Relaxed structures: amorphous SiO2/HfO2 with an oxide layer of 75% Na and 25% B

Each slab has the added oxide between SiO2 below and HfO2 above. Learned potentials melted, quenched and relaxed it. DFT then relaxed only its middle, for up to 12 steps.

A slab (B2Hf24Na6O102Si24), relaxed in r2SCAN:
158
Lattice="10.5 0 0 0 10.5 0 0 0 28" pbc="T T F"
O 3.287 2.171 5.128
O 3.533 9.895 5.073
O 1.272 0.677 5.161
O 3.229 7.18 5.422
O 9.991 2.781 5.515
O 2.45 4.68 5.639
Si 2.821 0.724 5.676
O 5.011 3.895 5.816
O 9.232 0.253 5.864
Si 0.002 1.269 5.922
O 7.404 2.807 5.972
Si 3.462 3.5 6.035
Si 3.416 8.642 6.103
Si 2.376 6.126 6.333
Si 8.826 3.444 6.443
O 8.62 5.064 6.542
O 0.836 6.633 6.495
Si 6.089 3.212 6.819
O 1.993 8.897 6.899
O 4.726 8.61 7.036
O 7.237 9.408 6.99
O 6.768 6.92 7.236
Si 8.752 9.887 7.164
O 3.221 0.674 7.282
O 9.786 8.64 7.337
Si 0.744 7.982 7.425
O 0.48 1.343 7.482
O 5.498 1.942 7.642
O 3.233 3.182 7.634
Si 7.53 5.58 7.658
Si 6.188 8.374 7.654
O 3.021 6.167 7.848
O 6.457 4.384 7.871
O 9.069 2.975 7.985
Si 3.953 1.817 8.183
O 8.807 0.345 8.483
Si 9.789 1.639 8.542
O 8.355 5.802 9.033
O 0.862 8.022 9.015
Si 2.772 5.375 9.304
O 5.991 8.559 9.255
O 1.786 4.08 9.431
O 3.881 1.518 9.742
O 3.331 8.719 9.836
O 0.002 2.053 9.944
O 4.22 5.121 10.016
O 2.125 6.427 10.342
Si 1.893 8.043 10.257
Si 4.843 8.684 10.408
Si 0.72 3.428 10.485
Si 8.612 5.246 10.55
O 7.614 3.953 10.737
O 10.125 4.582 10.73
Si 4.568 1.155 11.176
O 5.111 10.114 11.165
O 4.979 7.356 11.365
O 5.743 2.224 11.464
Si 4.51 5.789 11.488
Na 9.437 8.521 11.548
O 8.539 6.408 11.61
O 1.204 8.535 11.569
O 1.479 3.092 11.889
Si 6.586 3.547 11.904
O 5.664 4.877 12.173
O 3.412 1.281 12.296
Na 0.541 6.257 12.272
O 3.216 5.666 12.482
Si 2.406 2.349 13.013
O 7.377 3.232 13.258
O 3.423 3.429 13.748
Na 7.61 6.489 13.677
Na 1.612 8.846 13.681
O 9.937 7.527 13.865
Si 3.258 5.059 14.004
O 1.558 1.551 14.113
O 9.961 9.887 14.119
B 9.37 8.619 14.377
O 4.432 5.994 14.697
Si 7.808 3.174 14.832
O 9.187 2.301 14.949
O 1.964 5.302 14.898
O 3.181 8.108 15.137
O 8.181 8.599 15.095
Hf 0.036 0.847 15.261
O 7.912 4.751 15.326
Na 10.257 5.743 15.257
B 3.859 7.008 15.484
Na 4.235 1.829 15.553
O 6.716 2.307 15.678
O 1.119 10.143 16.522
O 0.591 3.807 16.717
O 9.157 0.123 16.846
O 3.609 3.626 16.872
O 3.921 6.778 16.862
O 3.833 10.326 16.901
O 9.175 6.852 17.007
O 1.371 6.95 17.049
Hf 2.112 4.987 17.076
Hf 8.003 8.666 17.101
Hf 2.509 8.783 17.13
Hf 7.656 1.523 17.365
Hf 7.794 5.321 17.363
O 8.48 3.39 17.473
O 6.648 7.238 17.555
O 6.665 10.09 17.639
O 5.975 1.909 18.323
O 6.043 4.898 18.275
Hf 4.858 0.096 18.513
O 0.848 1.717 18.517
Hf 4.61 3.39 18.539
Hf 10.26 3.397 18.526
Hf 4.978 6.711 18.565
Hf 0.008 6.96 18.592
Hf 10.468 10.495 18.559
O 0.956 5.118 18.821
O 1.146 8.796 18.762
O 3.962 8.609 18.884
O 9.025 8.703 18.903
O 3.6 5.224 19.011
O 8.857 1.496 19.071
O 3.639 1.655 19.091
O 8.919 5.316 19.053
O 4.857 3.423 20.674
O 10.109 3.418 20.691
O 4.858 6.925 20.67
O 10.109 6.92 20.691
O 4.856 10.426 20.674
O 10.107 10.417 20.688
O 2.331 3.423 20.872
O 7.583 3.426 20.879
O 2.328 6.923 20.868
O 7.585 6.928 20.88
O 2.329 10.42 20.869
O 7.581 10.43 20.881
Hf 3.448 1.673 21.155
Hf 8.699 1.676 21.175
Hf 3.447 5.175 21.155
Hf 8.7 5.176 21.175
Hf 3.447 8.673 21.153
Hf 8.699 8.679 21.174
Hf 0.868 3.42 22.27
Hf 6.109 3.427 22.262
Hf 0.867 6.921 22.27
Hf 6.109 6.928 22.259
Hf 0.867 10.419 22.268
Hf 6.108 10.428 22.263
O 4.818 1.68 22.631
O 10.076 1.67 22.643
O 4.816 5.18 22.629
O 10.072 5.169 22.648
O 4.817 8.678 22.627
O 10.072 8.677 22.647
O 2.018 1.67 22.687
O 7.259 1.679 22.697
O 2.015 5.174 22.687
O 7.257 5.178 22.692
O 2.016 8.668 22.687
O 7.256 8.679 22.693

A slab (B2Hf24Na6O102Si24), relaxed in r2SCAN:
158
Lattice="10.5 0 0 0 10.5 0 0 0 28" pbc="T T F"
O 6.418 1.572 5.216
O 6.151 4.342 5.242
O 4.098 6.416 5.217
O 1.29 6.825 5.261
O 8.534 3.008 5.388
O 9.166 7.465 5.361
O 7.341 9.453 5.522
O 0.769 2.7 5.787
Si 6.956 3.012 5.785
Si 5.498 5.743 5.849
O 6.619 6.899 5.793
O 4.811 10.078 5.781
O 10.021 4.987 5.85
Si 6.309 0.128 5.975
Si 10.364 6.546 5.991
Si 2.75 7.057 5.956
Si 7.791 7.989 6.075
O 2.642 0.963 6.246
Si 9.867 3.431 6.196
O 2.774 8.665 6.187
Si 3.431 10.082 6.609
Si 2.055 2.389 6.744
O 3.116 3.634 6.764
O 2.64 6.227 7.35
O 6.863 2.955 7.418
O 5.06 5.32 7.355
O 6.517 0.387 7.56
O 10.346 6.828 7.602
Si 3.524 4.917 7.708
O 8.091 8.083 7.683
O 9.66 3.035 7.771
O 3.594 10.123 8.216
O 1.585 2.335 8.302
Si 6.589 1.735 8.445
Si 9.029 7.041 8.522
O 8.13 5.674 8.696
Si 0.198 2.777 8.992
O 5.163 1.915 9.174
O 3.411 4.993 9.306
O 7.683 1.424 9.591
Si 3.414 9.44 9.704
O 3.92 7.853 9.764
O 0.344 4.094 9.944
O 10.298 1.568 9.987
O 9.272 7.675 10.002
O 6.168 4.38 10.085
Si 7.455 5.354 10.139
Si 3.42 6.334 10.283
O 1.947 9.421 10.412
O 4.075 0.085 10.672
Si 4.824 1.517 10.708
O 7.426 9.458 10.665
O 1.924 6.519 10.796
O 7.034 6.767 10.828
Si 7.464 0.538 10.949
O 8.549 4.61 11.106
Si 8.086 8.02 11.145
O 4.253 2.915 11.332
Si 5.165 4.294 11.391
Si 10.116 4.339 11.38
O 4.362 5.707 11.458
O 6.119 1.136 11.614
Si 10.107 1.449 11.584
O 8.634 0.937 11.987
Si 1.474 9.501 11.966
O 0.579 0.335 12.159
O 10.271 2.938 12.247
O 0.114 5.529 12.326
Si 1.33 6.652 12.316
O 0.646 8.155 12.295
O 6.216 4.293 12.629
O 8.393 7.994 12.685
O 2.522 9.701 13.224
Na 7.8 5.922 13.326
O 2.384 6.409 13.435
B 5.863 4.007 13.976
O 4.655 3.591 14.263
Na 9.55 8.858 14.402
Na 3.576 7.972 14.459
B 1.75 9.801 14.478
Na 3.446 1.896 14.737
Na 8.903 2.893 14.838
O 6.891 4.313 14.855
Na 3.367 5.156 14.857
O 1.544 0.55 14.956
O 1.35 8.6 14.979
O 7.692 2.478 16.696
O 10.398 2.748 16.709
O 2.415 2.774 16.668
O 2.4 6.093 16.671
O 5.134 6.241 16.655
O 7.64 6.256 16.718
O 7.64 9.62 16.701
O 5.21 2.531 16.816
O 10.418 6.115 16.777
O 5.147 9.623 16.761
O 10.367 9.7 16.794
Hf 6.507 4.38 16.921
O 2.39 9.671 16.944
Hf 1.247 0.907 17.034
Hf 1.232 7.933 17.027
Hf 6.476 0.854 17.209
Hf 1.2 4.426 17.223
Hf 6.483 7.909 17.195
Hf 3.826 6.144 18.249
Hf 9.066 2.611 18.27
Hf 3.821 2.69 18.27
Hf 9.048 6.17 18.258
Hf 9.072 9.647 18.295
Hf 3.808 9.656 18.323
O 7.953 4.376 18.361
O 2.708 0.991 18.496
O 2.699 7.841 18.495
O 7.916 0.866 18.616
O 2.666 4.425 18.601
O 5.222 4.436 18.639
O 7.919 7.915 18.603
O 10.458 0.945 18.708
O 10.456 7.912 18.7
O 5.215 0.855 18.781
O 10.437 4.389 18.779
O 5.215 7.881 18.759
O 4.06 2.653 20.418
O 9.31 2.653 20.421
O 4.06 6.155 20.418
O 9.31 6.154 20.42
O 4.061 9.653 20.417
O 9.31 9.652 20.42
O 1.337 2.65 20.62
O 6.589 2.652 20.616
O 1.338 6.15 20.618
O 6.589 6.152 20.615
O 1.338 9.651 20.617
O 6.588 9.653 20.614
Hf 0.227 0.898 20.905
Hf 5.477 0.903 20.902
Hf 0.226 4.4 20.906
Hf 5.477 4.403 20.901
Hf 0.225 7.9 20.905
Hf 5.476 7.902 20.9
Hf 2.813 2.65 22.005
Hf 8.062 2.651 22.005
Hf 2.813 6.149 22.005
Hf 8.063 6.151 22.005
Hf 2.814 9.649 22.004
Hf 8.062 9.652 22.004
O 1.668 0.899 22.43
O 4.11 0.902 22.374
O 6.917 0.903 22.427
O 9.359 0.901 22.378
O 1.668 4.4 22.433
O 4.109 4.402 22.373
O 6.917 4.403 22.429
O 9.358 4.403 22.379
O 1.669 7.9 22.43
O 4.11 7.902 22.376
O 6.918 7.903 22.427
O 9.359 7.902 22.38

A slab (B2Hf24Na6O102Si24), relaxed in r2SCAN:
158
Lattice="10.5 0 0 0 10.5 0 0 0 28" pbc="T T F"
O 5.259 4.156 5.224
O 2.559 4.74 5.155
O 4.433 6.752 5.169
O 10.474 4.151 5.492
Si 4.066 5.213 5.603
O 2.59 8.597 5.601
O 5.955 1.586 5.709
O 5.133 9.379 5.664
O 7.864 3.404 5.902
O 10.284 9.016 5.88
Si 4.122 8.143 6.008
Si 6.244 3.152 6.089
Si 1.242 4.993 6.106
O 0.971 6.608 6.138
O 7.634 10.082 6.166
Si 6.064 0.06 6.323
Si 1.165 8.214 6.309
Si 9.262 3.897 6.567
Si 8.955 9.348 6.805
O 3.843 5.244 7.202
O 9.126 5.378 7.209
O 8.441 7.936 7.379
O 5.896 3.523 7.635
O 4.256 7.725 7.606
O 1.379 4.453 7.658
O 5.434 0.229 7.823
O 9.848 2.943 7.781
O 1.408 8.662 7.842
O 6.817 6.023 7.982
O 9.446 10.3 8.019
Si 8.358 6.497 8.059
Si 3.867 6.323 8.396
Si 6.134 4.733 8.696
Si 0.545 3.571 8.755
O 2.482 6.643 9.179
O 7.223 1.185 9.262
Si 1.985 8.214 9.267
Si 8.739 0.512 9.359
Si 5.647 0.66 9.35
O 1.757 2.625 9.41
O 4.821 5.444 9.391
O 8.975 6.605 9.544
O 4.335 1.599 9.873
O 7.036 4.092 9.86
O 10.365 4.429 9.928
O 3.262 8.944 9.928
O 9.75 1.61 10.054
O 0.647 8.481 10.139
O 5.658 9.874 10.311
Si 2.784 1.901 10.461
O 8.523 9.848 10.477
Si 9.637 5.649 10.679
O 2.044 0.547 11.036
Si 4.565 8.864 10.972
O 5.071 7.449 11.38
Si 7.34 4.029 11.482
Na 4.142 5.364 11.64
O 0.219 6.427 11.595
Si 0.354 8.023 11.644
Si 9.704 2.053 11.659
O 8.435 5.248 11.675
O 8.221 2.696 11.827
O 2.985 2.793 11.833
Si 8.711 9.92 12.082
O 0.395 3.001 12.192
O 3.974 9.707 12.283
Si 2.389 10.097 12.314
O 9.751 0.624 12.435
O 6.046 4.199 12.351
O 9.503 8.517 12.412
O 1.59 8.656 12.478
Na 6.878 6.964 12.623
Na 5.057 2.239 12.898
Si 1.827 3.519 12.877
O 2.245 5.032 12.926
O 7.393 10.023 12.971
O 2.291 0.296 13.746
O 1.829 2.916 14.41
O 8.126 6.327 14.414
Na 2.716 6.577 14.499
O 5.222 0.695 14.745
Na 10.1 7.969 14.739
O 8.455 1.708 14.845
Hf 7.24 0.229 14.877
B 7.901 5.23 14.971
Hf 3.613 10.067 15.021
O 4.608 8.33 15.084
O 7.683 4.123 15.557
O 1.838 8.627 15.643
O 8.227 9.156 15.62
Hf 1.412 2.506 16.272
O 2.901 0.875 16.506
O 3.502 6.083 16.633
Na 4.871 2.413 16.698
Hf 8.635 2.572 16.668
O 6.957 1.264 16.827
O 10.287 1.25 16.774
O 10.422 3.837 16.795
O 6.618 6.436 16.823
O 9.784 6.778 16.778
Hf 4.863 7.503 16.868
B 1.986 8.796 16.944
Hf 8.124 7.847 17.118
O 2.624 3.452 17.424
O 3.343 8.887 17.491
O 6.175 8.963 17.576
O 1.129 9.277 17.901
O 8.269 4.048 18.164
Hf 10.045 5.394 18.156
O 5.103 4.008 18.264
Hf 3.292 5.085 18.32
Hf 6.833 0.106 18.432
Hf 10.177 0.121 18.431
Hf 3.079 0.194 18.429
O 8.606 9.35 18.39
Hf 6.636 5.162 18.459
O 4.902 0.929 18.809
O 1.404 5.965 18.774
O 1.438 1.229 18.927
O 8.53 1.355 18.871
O 4.894 6.561 18.887
O 8.367 6.554 18.906
O 3.179 0.041 20.534
O 6.677 0.041 20.534
O 10.18 0.041 20.534
O 3.177 5.292 20.532
O 6.679 5.292 20.532
O 10.18 5.292 20.531
O 3.179 2.566 20.726
O 6.679 2.567 20.728
O 10.176 2.567 20.726
O 3.178 7.818 20.724
O 6.678 7.818 20.727
O 10.178 7.817 20.726
Hf 1.427 1.452 21.015
Hf 4.928 1.452 21.017
Hf 8.427 1.452 21.017
Hf 1.427 6.702 21.014
Hf 4.928 6.703 21.014
Hf 8.428 6.703 21.015
Hf 3.179 4.038 22.115
Hf 6.679 4.038 22.115
Hf 10.178 4.039 22.115
Hf 3.178 9.288 22.116
Hf 6.679 9.288 22.117
Hf 10.179 9.288 22.117
O 1.429 0.082 22.491
O 4.928 0.082 22.492
O 8.428 0.081 22.491
O 1.427 2.891 22.538
O 4.928 2.891 22.541
O 8.428 2.89 22.544
O 1.427 5.332 22.489
O 4.927 5.332 22.489
O 8.43 5.332 22.488
O 1.429 8.14 22.54
O 4.927 8.14 22.54
O 8.429 8.14 22.542

A slab (B2Hf24Na6O102Si24), relaxed in r2SCAN:
158
Lattice="10.5 0 0 0 10.5 0 0 0 28" pbc="T T F"
O 8.712 0.802 5.139
O 3.571 0.845 5.306
O 0.924 1.578 5.254
O 3.072 6.178 5.295
O 9.361 3.34 5.381
O 2.744 3.464 5.395
O 6.132 10.405 5.537
O 8.337 8.736 5.58
Si 9.87 1.815 5.719
O 0.664 5.128 5.702
Si 2.43 1.911 5.823
O 8.807 6.131 5.79
O 4.128 8.732 5.765
Si 2.249 4.91 5.943
Si 7.721 10.218 5.882
Si 9.651 4.77 6.125
Si 4.583 10.281 6.064
Si 3.612 7.319 6.351
Si 8.448 7.494 6.621
O 4.711 6.505 7.229
O 9.931 1.533 7.322
O 7.008 7.413 7.315
O 2.352 7.602 7.361
O 2.51 1.845 7.45
O 7.852 10.403 7.495
O 2.392 4.998 7.568
O 4.439 0.126 7.667
O 9.295 4.494 7.697
O 9.434 7.773 7.899
O 7.606 2.42 7.991
O 6.715 4.896 8.079
Si 6.062 6.389 8.09
Si 8.604 1.15 8.176
Si 7.96 3.932 8.45
Si 2.115 6.365 8.4
Si 3.667 1.329 8.469
O 4.771 2.489 8.845
O 0.636 6.423 8.988
Si 10.449 7.955 9.103
O 0.846 9.208 9.231
O 5.806 6.847 9.63
O 8.95 1.088 9.748
O 3.014 6.27 9.742
O 3.093 0.847 9.973
O 8.448 3.716 10.022
Si 5.299 2.927 10.331
O 6.6 2.016 10.539
O 9.608 7.675 10.479
O 5.569 4.493 10.57
Na 0.469 0.267 10.706
Si 8.177 2.198 10.717
Na 10.213 4.995 10.672
Si 5.552 6.047 11.017
Si 2.676 6.076 11.319
O 4.297 2.552 11.516
Si 3.344 1.263 11.573
O 2.296 4.535 11.646
O 1.382 6.953 11.794
O 4.186 6.425 11.886
Si 10.385 7.645 11.889
O 6.737 6.402 12.042
O 1.966 1.936 12.183
O 8.677 1.888 12.159
O 0.071 9.152 12.462
O 3.922 0.107 12.568
O 0.106 3.735 12.668
O 9.337 6.701 12.67
Si 1.708 3.477 12.779
O 8.191 4.479 13.132
Si 7.901 6.073 13.116
O 5.948 1.136 13.249
B 5.09 0.1 13.443
Si 9.559 3.986 13.924
O 8.572 10.042 13.921
Hf 7.821 1.327 13.963
Si 10.053 9.452 14.005
O 2.168 3.757 14.281
Na 4.708 7.341 14.272
O 5.273 9.636 14.402
O 0.624 0.01 14.629
O 7.484 6.523 14.589
O 9.144 2.669 14.726
O 10.169 5.186 14.842
O 10.221 8.099 14.785
O 2.791 6.482 15.105
Na 3.865 2.472 15.386
Na 2.019 8.493 15.603
O 6.966 1.047 15.738
B 0.821 0.631 15.824
Hf 1.623 5.231 15.84
Hf 9.036 6.891 15.97
O 2.03 1.21 16.064
Hf 6.317 9.523 16.365
O 7.957 8.424 16.467
Na 6.232 5.669 16.705
O 0.472 6.88 16.822
O 5.171 7.875 16.799
O 10.417 0.735 16.87
O 5.43 3.522 16.997
O 4.899 0.43 17.144
O 0.175 3.943 17.145
O 2.724 3.909 17.057
O 8.361 5.543 17.372
Hf 6.52 1.885 17.545
Hf 1.32 2.391 17.594
O 7.463 0.01 18.045
O 8.225 2.537 18.28
O 2.644 6.367 18.304
O 2.653 8.998 18.328
Hf 4.162 3.826 18.541
Hf 9.304 4.27 18.515
Hf 9.3 0.425 18.646
Hf 1.009 7.449 18.62
Hf 4.286 7.467 18.555
Hf 3.762 0.156 18.736
O 2.845 2.025 18.789
O 5.138 5.623 19.007
O 10.435 9.259 19.063
O 0.052 2.099 19.157
O 5.315 2.179 19.184
O 0.066 5.755 19.23
O 5.143 9.228 19.219
O 9.244 0.45 20.793
O 3.991 0.456 20.795
O 3.992 3.943 20.786
O 9.246 3.961 20.785
O 3.997 7.432 20.792
O 9.249 7.461 20.784
O 1.27 0.452 21
O 6.516 0.453 20.989
O 1.269 3.954 20.987
O 6.521 3.952 20.973
O 6.522 7.449 20.975
O 1.276 7.455 20.984
Hf 0.157 2.204 21.278
Hf 5.4 2.204 21.276
Hf 0.156 5.707 21.271
Hf 5.401 5.699 21.27
Hf 0.157 9.202 21.283
Hf 5.408 9.198 21.273
Hf 2.741 0.45 22.383
Hf 7.988 0.454 22.374
Hf 2.741 3.95 22.374
Hf 7.985 3.956 22.366
Hf 2.74 7.446 22.377
Hf 7.99 7.452 22.366
O 9.277 2.211 22.74
O 4.03 5.69 22.746
O 9.277 5.711 22.736
O 4.032 9.194 22.74
O 9.28 9.203 22.749
O 1.59 2.205 22.808
O 4.031 2.203 22.752
O 6.838 2.209 22.799
O 1.587 5.705 22.804
O 6.836 5.703 22.795
O 1.592 9.197 22.813
O 6.841 9.2 22.797

A slab (B2Hf24Na6O102Si24), relaxed in r2SCAN:
158
Lattice="10.5 0 0 0 10.5 0 0 0 28" pbc="T T F"
O 4.519 5.859 5.167
O 6.736 7.377 5.306
O 4.384 8.617 5.269
O 4.951 3.143 5.502
O 8.844 5.83 5.645
O 5.227 0.574 5.704
Si 5.155 7.275 5.69
O 8.979 3.137 5.843
O 2.621 10.382 5.956
O 0.638 4.596 6.101
Si 4.517 4.554 6.158
Si 8.043 7.101 6.241
Si 4.161 9.939 6.176
O 8.569 0.456 6.35
O 9.036 8.365 6.303
O 1.422 2.11 6.411
Si 9.541 4.578 6.36
Si 5.426 1.963 6.519
Si 8.461 1.982 6.865
O 3.075 4.313 6.852
Si 1.598 0.597 6.992
Si 1.624 3.633 6.965
O 6.899 2.22 7.084
Si 9.264 9.726 7.14
O 0.322 10.137 7.184
O 5.689 4.797 7.265
O 5.017 7.252 7.317
O 7.51 6.721 7.739
O 4.37 9.854 7.815
O 4.508 1.939 7.873
O 9.303 4.631 7.994
Si 6.006 6.187 8.038
O 9.339 2.092 8.247
O 2.257 0.732 8.47
O 1.1 3.578 8.518
O 8.564 9.489 8.607
Si 3.866 0.668 8.656
Si 10.008 3.449 8.879
O 5.801 6.196 9.617
Si 9.184 9.067 10.05
O 0.232 8.558 10.066
O 4.188 0.631 10.227
O 9.644 3.659 10.442
O 8.216 7.958 10.728
O 8.946 10.419 10.863
Si 5.927 5.6 11.109
O 2.56 9.384 11.145
O 7.077 4.469 11.172
O 2.055 6.817 11.16
Si 1.33 8.31 11.294
Si 8.417 3.628 11.548
O 4.401 5.238 11.491
Na 4.779 8.345 11.471
Si 3.298 0.298 11.599
O 7.849 2.136 11.572
Si 8.327 0.703 12.106
O 6.436 6.801 12.127
Si 3.08 6.009 12.191
Si 8.001 7.393 12.228
O 2.467 1.425 12.269
Na 0.708 2.592 12.43
O 8.928 6.096 12.418
O 0.545 8.549 12.662
O 4.457 10.261 12.654
O 6.997 0.057 12.751
O 2.291 4.741 12.896
O 9.178 3.802 13.002
O 9.6 0.76 13.111
O 3.699 7.053 13.185
O 8.306 8.34 13.455
Si 5.678 0.111 13.679
Si 9.297 5.285 13.781
Hf 9.899 9.501 14.09
O 0.292 5.761 14.197
Na 5.381 5.954 14.286
O 5.434 1.546 14.373
Si 1.589 4.773 14.374
Na 3.075 2.114 14.474
Na 2.96 8.455 14.666
O 5.549 9.359 14.704
O 0.942 3.354 14.828
Na 9.202 2.063 14.863
B 5.898 2.77 14.979
O 8.329 5.326 15.045
O 4.881 3.694 15.165
O 0.981 9.741 15.231
O 7.187 2.929 15.31
O 8.597 10.314 15.409
O 2.522 5.112 15.639
B 5.841 8.622 15.828
O 5.619 7.314 16.008
O 9.591 2.921 16.85
Hf 8.026 4.345 16.834
O 2.486 7.889 16.818
O 2.732 2.705 16.885
O 9.645 8.157 16.892
Hf 1.006 3.946 17.034
O 6.354 9.201 16.978
Hf 4.122 4.282 17.078
Hf 1.025 9.205 17.159
Hf 8.309 9.759 17.234
O 6.118 3.783 17.398
O 10.031 5.302 17.497
O 10.059 0.082 17.922
O 7.614 6.056 17.911
O 4.748 0.93 18.022
O 4.634 5.985 18.003
O 2.278 5.087 18.119
O 7.68 0.904 18.2
Hf 6.054 7.428 18.186
O 2.131 10.436 18.151
Hf 2.959 1.589 18.546
Hf 9.463 6.946 18.466
Hf 2.851 6.983 18.5
Hf 9.533 1.873 18.575
Hf 6.138 2.154 18.585
O 0.897 2.807 18.851
O 0.865 7.911 18.927
O 7.925 8.38 18.948
O 4.314 3.246 19.043
O 8.035 3.266 19.024
O 4.414 8.29 19.025
O 2.667 7.14 20.631
O 6.16 7.135 20.635
O 9.659 7.137 20.632
O 2.671 1.884 20.656
O 6.163 1.882 20.657
O 9.658 1.882 20.658
O 2.667 4.41 20.841
O 9.663 4.407 20.846
O 2.669 9.667 20.829
O 6.172 9.665 20.832
O 9.667 9.665 20.83
O 6.163 4.408 20.851
Hf 0.915 3.296 21.139
Hf 4.414 3.292 21.143
Hf 7.912 3.294 21.144
Hf 4.419 8.548 21.111
Hf 7.918 8.547 21.113
Hf 0.918 8.55 21.109
Hf 2.67 0.626 22.233
Hf 6.17 0.626 22.236
Hf 9.668 0.626 22.235
Hf 2.666 5.888 22.22
Hf 6.163 5.888 22.227
Hf 9.664 5.888 22.222
O 0.917 1.921 22.608
O 4.416 1.92 22.617
O 7.912 1.922 22.619
O 0.914 7.18 22.581
O 4.412 7.18 22.588
O 7.912 7.181 22.59
O 0.919 9.978 22.647
O 4.421 9.976 22.647
O 0.917 4.741 22.656
O 4.411 4.738 22.663
O 7.915 4.741 22.662
O 7.921 9.977 22.653

A slab (B2Hf24Na6O102Si24), relaxed in r2SCAN:
158
Lattice="10.5 0 0 0 10.5 0 0 0 28" pbc="T T F"
O 7.79 6.24 5.124
O 10.41 6.859 5.114
O 4.939 6.402 5.176
O 6.233 4.165 5.349
O 9.533 4.225 5.454
O 2.525 7.428 5.499
O 0.733 9.463 5.485
O 2.498 0.951 5.664
O 7.831 2.153 5.746
Si 6.339 5.727 5.679
Si 9.263 5.832 5.707
O 10.414 1.648 5.771
Si 0.988 7.881 5.835
O 5.089 1.95 5.908
Si 1.001 0.464 6.112
Si 6.422 2.822 6.217
Si 9.294 2.764 6.18
Si 3.802 6.824 6.291
Si 3.625 1.691 6.576
O 2.949 3.075 7.062
O 3.467 5.588 7.324
O 6.349 5.993 7.286
O 9.305 6.053 7.331
O 4.55 7.909 7.256
O 0.857 7.606 7.437
O 0.977 0.293 7.718
O 1.061 4.887 7.674
O 3.947 0.714 7.809
O 9.174 3.035 7.804
O 6.599 3.22 7.804
O 7.126 8.416 7.761
Si 2.572 4.368 7.937
Si 5.906 7.375 7.991
Si 0.24 6.236 8.067
O 9.079 9.995 8.449
O 6.504 0.295 8.554
Si 7.905 3.385 8.781
Si 7.565 9.588 8.78
Si 0.089 10.226 8.982
Si 4.996 0.755 9.057
O 7.941 4.931 9.444
O 3.011 4.189 9.47
O 5.509 7.21 9.527
O 0.576 6.262 9.63
O 4.913 2.236 9.736
O 0.379 8.837 9.784
O 0.148 0.797 10.157
O 8.088 2.527 10.178
O 4.549 10.185 10.175
O 7.304 8.956 10.293
O 2.475 1.907 10.501
Si 3.674 3.034 10.469
Si 0.115 7.478 10.59
Si 6.26 7.808 10.826
Si 8.122 5.678 10.894
O 9.118 6.973 10.895
O 0.071 3.189 10.964
Si 0.986 1.824 11.07
Si 9.011 3.019 11.457
O 6.832 6.448 11.512
Na 2.562 5.523 11.556
Si 4.305 9.738 11.701
O 3.928 3.73 11.849
O 2.742 9.386 11.844
O 8.548 4.516 11.935
O 1.048 7.393 11.887
O 5.166 8.348 11.878
O 1.016 1.449 12.635
O 8.996 2.031 12.749
O 4.788 0.295 12.812
Si 1.812 8.511 12.847
Na 3.897 2.371 13.64
Si 10.35 1.874 13.716
O 2.817 7.544 13.698
O 0.826 9.361 13.709
Na 5.048 6.984 13.985
B 5.453 0.107 14.083
O 6.334 9.576 14.187
O 0.21 3.312 14.401
Na 9.361 5.873 14.779
B 2.347 7.001 14.942
O 8.995 8.194 14.893
O 10.352 0.909 15.032
O 5.134 0.975 15.052
O 2.669 1.698 15.345
O 1.078 7.203 15.34
O 6.648 6.811 15.518
O 3.336 6.299 15.55
Hf 0.057 9.191 15.589
Hf 7.267 8.701 15.733
Hf 1.073 2.499 16.106
Hf 3.666 0.604 16.709
Na 6.839 1.137 16.738
O 2.018 9.701 16.664
O 8.586 10.06 16.7
O 5.387 9.578 16.814
O 1.914 4.28 16.963
O 8.631 5.074 17.04
O 5.336 4.568 17.114
Hf 6.83 5.983 17.34
Na 0.315 6.121 17.363
Hf 3.516 5.738 17.474
O 10.386 8.296 17.538
O 10.325 2.658 17.744
O 2.163 1.691 17.841
O 4.802 1.758 17.841
O 7.474 7.883 17.839
O 5.054 6.945 18.144
O 2.277 7.049 18.264
O 7.361 2.499 18.377
Hf 1.712 8.929 18.517
Hf 8.875 9.314 18.538
Hf 8.86 3.776 18.578
Hf 5.45 8.855 18.643
Hf 5.562 3.304 18.695
Hf 1.677 3.363 18.782
O 3.614 9.762 18.983
O 3.528 4.391 19.116
O 0.139 4.714 19.239
O 7.066 4.928 19.194
O 7.05 10.03 19.215
O 0.12 10.102 19.242
O 1.844 3.536 20.825
O 5.342 3.535 20.825
O 8.843 3.536 20.826
O 1.841 8.786 20.826
O 5.343 8.786 20.828
O 8.843 8.786 20.828
O 1.844 0.811 21.021
O 5.346 0.81 21.021
O 8.843 0.81 21.026
O 1.846 6.061 21.018
O 5.343 6.061 21.021
O 8.844 6.059 21.025
Hf 0.095 4.947 21.309
Hf 3.594 4.947 21.31
Hf 7.092 4.947 21.31
Hf 0.094 10.196 21.313
Hf 3.593 10.198 21.31
Hf 7.093 10.197 21.315
Hf 1.845 2.283 22.408
Hf 5.344 2.282 22.408
Hf 8.843 2.282 22.41
Hf 1.845 7.531 22.408
Hf 5.343 7.532 22.411
Hf 8.845 7.532 22.411
O 0.094 1.134 22.835
O 3.595 1.135 22.835
O 7.093 1.134 22.839
O 0.094 3.573 22.779
O 3.593 3.575 22.781
O 7.089 3.574 22.78
O 0.097 6.382 22.834
O 3.594 6.384 22.837
O 7.092 6.385 22.835
O 0.094 8.821 22.783
O 3.59 8.825 22.78
O 7.093 8.824 22.786
